Relaxed surfaces of TiAlSrLaO6 (F-43m)

Miller indices refer to the conventional cell with roughly a = 7.7 Å. A slab's termination, or an adsorbate's site, needn't be the most stable one. Unless it was free, the lattice is the bulk crystal's, which may come from another functional.

A (110) slab (4 Al, 4 La, 24 O, 4 Sr and 4 Ti atoms), relaxed in r2SCAN with the first 16 atoms held:
40
Lattice="5.4349 0 0 0 7.6861 0 0 0 26.5446" pbc="T T F"
Al 2.717 0 11.914
La 0 1.922 11.914
O 2.717 1.897 11.914
Ti 2.717 3.843 11.914
Sr 0 5.765 11.914
O 2.717 5.789 11.914
O 1.376 0 13.255
O 4.059 0 13.255
O 1.341 3.843 13.29
O 4.094 3.843 13.29
Ti 0 0 14.631
O 0 1.946 14.631
Sr 2.717 1.922 14.631
Al 0 3.843 14.631
O 0 5.74 14.631
La 2.717 5.765 14.631
O 1.723 7.614 8.134
O 3.824 3.98 8.18
O 0.033 1.957 9.132
Sr 2.799 1.962 9.104
Ti 0.295 0.018 9.212
O 0.064 5.747 9.165
La 2.815 5.717 9.168
Al 5.261 3.85 9.265
O 1.469 3.842 10.323
O 3.954 7.676 10.39
O 1.249 0.058 10.746
O 4.247 3.799 10.749
O 1.469 3.901 15.798
O 3.906 7.642 15.795
O 4.198 3.833 16.154
O 1.249 7.685 16.222
Al 2.892 0.007 17.28
Ti 2.422 3.862 17.333
O 2.653 1.904 17.379
La 5.337 1.874 17.377
O 2.684 5.8 17.413
Sr 5.354 5.805 17.44
O 4.329 0.137 18.365
O 0.994 3.771 18.411

A (110) slab (4 Al, 4 La, 24 O, 4 Sr and 4 Ti atoms), relaxed in r2SCAN with the first 20 atoms held:
40
Lattice="5.4349 0 0 0 7.6861 0 0 0 25.1685" pbc="T T F"
O 1.341 3.843 10.537
O 4.094 3.843 10.537
O 1.376 0 10.572
O 4.059 0 10.572
Al 2.717 0 11.914
La 0 1.922 11.914
O 2.717 1.897 11.914
Ti 2.717 3.843 11.914
Sr 0 5.765 11.914
O 2.717 5.789 11.914
O 1.376 0 13.255
O 4.059 0 13.255
O 1.341 3.843 13.29
O 4.094 3.843 13.29
Ti 0 0 14.631
O 0 1.946 14.631
Sr 2.717 1.922 14.631
Al 0 3.843 14.631
O 0 5.74 14.631
La 2.717 5.765 14.631
O 1.406 7.653 7.885
O 4.029 7.653 7.885
O 1.345 4.06 7.957
O 4.09 4.06 7.957
Sr 2.717 2.008 8.51
La 2.717 5.827 8.76
Ti 0 0.1 8.998
Al 0 3.869 9.177
O 0 1.993 9.342
O 0 5.78 9.322
O 1.301 3.829 16.124
O 4.134 3.829 16.124
O 1.355 7.665 16.174
O 4.08 7.665 16.174
La 0 1.925 17.161
Al 2.717 0.026 17.34
Ti 2.717 3.91 17.367
Sr 0 5.796 17.362
O 2.717 1.886 17.571
O 2.717 5.797 17.583

A (110) slab (4 Al, 4 La, 24 O, 4 Sr and 4 Ti atoms), relaxed in r2SCAN with the first 20 atoms held:
40
Lattice="5.4349 0 0 0 7.6861 0 0 0 25.1685" pbc="T T F"
O 1.341 3.843 10.537
O 4.094 3.843 10.537
O 1.376 0 10.572
O 4.059 0 10.572
Al 2.717 0 11.914
La 0 1.922 11.914
O 2.717 1.897 11.914
Ti 2.717 3.843 11.914
Sr 0 5.765 11.914
O 2.717 5.789 11.914
O 1.376 0 13.255
O 4.059 0 13.255
O 1.341 3.843 13.29
O 4.094 3.843 13.29
Ti 0 0 14.631
O 0 1.946 14.631
Sr 2.717 1.922 14.631
Al 0 3.843 14.631
O 0 5.74 14.631
La 2.717 5.765 14.631
O 1.404 7.638 7.888
O 4.031 7.638 7.888
O 1.341 4.025 7.955
O 4.094 4.025 7.955
Sr 2.717 1.992 8.508
La 2.717 5.82 8.751
Ti 0 0.083 9.01
Al 0 3.864 9.177
O 0 5.778 9.339
O 0 1.983 9.363
O 1.35 3.843 16.135
O 4.085 3.843 16.135
O 1.326 7.649 16.198
O 4.109 7.649 16.198
La 0 2.074 17.182
Al 2.717 0.023 17.262
Sr 0 5.735 17.261
Ti 2.717 4.003 17.597
O 2.717 1.722 17.769
O 2.717 5.95 17.819

A (211) slab (7 Al, 7 La, 42 O, 7 Sr and 7 Ti atoms), relaxed in r2SCAN with the first 26 atoms held:
70
Lattice="5.4349 0 0 0 13.3127 0 0 0 26.6425" pbc="T T F"
O 2.717 1.124 11.732
Sr 0 1.109 11.752
Ti 0 4.438 11.752
La 0 7.766 11.752
O 2.717 7.752 11.772
Al 0 11.094 11.752
O 1.376 5.561 12.547
O 4.059 5.561 12.547
O 1.341 12.189 12.527
O 4.094 12.189 12.527
Ti 2.717 0 13.321
O 0 3.314 13.341
La 2.717 3.328 13.321
Al 2.717 6.656 13.321
O 0 9.999 13.301
Sr 2.717 9.985 13.321
O 1.341 1.124 14.116
O 4.094 1.124 14.116
O 1.376 7.752 14.096
O 4.059 7.752 14.096
Al 0 2.219 14.89
Sr 0 5.547 14.89
O 2.717 5.561 14.87
Ti 0 8.875 14.89
La 0 12.203 14.89
O 2.717 12.189 14.91
O 0.005 12.303 7.449
O 5.414 5.573 7.565
La 5.216 3.604 8.517
Sr 0.014 10.113 8.532
O 2.98 3.551 8.712
Ti 5.415 0.098 8.765
Al 5.427 6.762 8.782
O 2.682 10.33 8.793
O 3.905 0.977 9.314
O 1.307 1.263 9.263
O 1.343 7.781 9.271
O 4.131 7.853 9.267
Al 2.704 2.301 10.04
Ti 2.711 8.95 10.028
Sr 2.686 5.576 10.218
O 5.385 5.628 10.183
O 0.058 12.182 10.172
La 2.728 12.145 10.312
O 4.125 3.255 10.994
O 1.418 3.374 10.953
O 1.297 9.965 10.987
O 4.079 10.041 10.98
O 4.061 10.016 15.648
O 1.316 10.081 15.646
O 1.337 3.256 15.717
O 4.131 3.324 15.654
Sr 2.708 1.109 16.379
La 2.726 7.863 16.447
O 5.404 1.088 16.453
O 0.059 7.732 16.485
Ti 2.693 4.41 16.592
Al 2.713 11.006 16.586
O 4.037 5.592 17.347
O 1.416 12.218 17.35
O 1.244 5.407 17.411
O 4.056 12.16 17.35
O 2.685 9.637 17.815
O 2.915 3.124 17.919
La 5.309 3.231 17.948
Al 5.419 6.575 17.881
Ti 0.002 13.222 17.885
Sr 0.026 9.713 18.268
O 0.014 1.202 19.092
O 5.427 7.627 19.174

A (100) slab (3 Al, 3 La, 18 O, 3 Sr and 3 Ti atoms), relaxed in r2SCAN with the first 10 atoms held:
30
Lattice="5.4349 0 0 0 5.4349 0 0 0 25.2723" pbc="T T F"
O 0 0 11.712
La 2.717 0 11.688
Sr 0 2.717 11.688
O 2.717 2.717 11.663
Al 0 0 13.609
O 1.341 1.341 13.609
O 4.094 1.341 13.609
Ti 2.717 2.717 13.609
O 1.341 4.094 13.609
O 4.094 4.094 13.609
O 0 0 7.747
O 2.717 2.717 7.777
Sr 2.717 0 7.931
La 0 2.717 8.066
O 1.365 1.384 9.706
O 4.07 1.384 9.706
O 1.365 4.051 9.706
O 4.07 4.051 9.706
Ti 0 0 9.793
Al 2.717 2.717 9.751
O 0 0 15.52
O 2.717 2.717 15.503
Sr 2.717 0 15.678
La 0 2.717 15.771
Ti 0 0 17.381
O 1.358 1.397 17.409
O 4.077 1.397 17.409
Al 2.717 2.717 17.351
O 1.358 4.038 17.409
O 4.077 4.038 17.409

A (210) slab (6 Al, 6 La, 36 O, 6 Sr and 6 Ti atoms), relaxed in r2SCAN with the first 20 atoms held:
60
Lattice="7.6861 0 0 -3.8431 8.5933 0 0 0 25.1257" pbc="T T F"
Al 0 3.437 11.279
O 1.897 3.437 11.279
Ti 3.843 3.437 11.279
O 5.789 3.437 11.279
O 0 7.745 11.257
O 3.843 7.723 11.301
Sr 1.922 0.859 12.139
La 5.765 0.859 12.139
O 0 5.134 12.128
O 3.843 5.178 12.15
O 0 2.589 12.976
O 3.843 2.567 13.02
O -1.946 6.875 12.998
Ti 0 6.875 12.998
O 1.946 6.875 12.998
Al 3.843 6.875 12.998
O 3.843 8.571 13.846
O 3.843 0.022 13.868
Sr -1.922 4.297 13.857
La 1.922 4.297 13.857
O 1.979 4.919 7.606
O -1.966 4.988 7.618
O 0.06 1.195 7.967
Ti -0.018 5.284 7.974
Al 3.827 5.259 8.026
O 3.737 1.235 8.053
La 1.991 2.387 8.701
Sr 5.724 2.487 8.689
O -0.018 6.86 8.713
O 3.866 6.818 8.769
Ti 7.629 0.082 9.367
O 3.849 4.196 9.445
Al 3.851 0.084 9.47
O -0.013 4.277 9.455
O 5.725 0.051 9.658
O -1.899 8.588 9.665
Sr 1.942 6.137 10.438
O -0.018 1.74 10.526
La -2.005 6.261 10.462
O 3.857 1.682 10.579
Ti 0.042 1.613 14.65
O 1.944 1.733 14.745
Al 3.83 1.701 14.678
O 5.746 1.754 14.713
O 0.024 5.918 14.714
O 3.807 5.953 14.679
O 3.826 3.398 15.641
O 0.046 3.491 15.753
Sr 1.896 7.726 15.817
La -1.679 7.741 15.899
Al 0.023 5.221 16.366
Ti 3.85 5.329 16.385
O 3.871 0.985 16.495
O -0.082 1.053 16.536
O -1.917 4.838 16.666
O 1.943 5.024 16.651
La 5.741 2.483 16.913
Sr 1.93 2.546 17.029
O -0.115 6.801 17.139
O 4.057 6.902 17.143
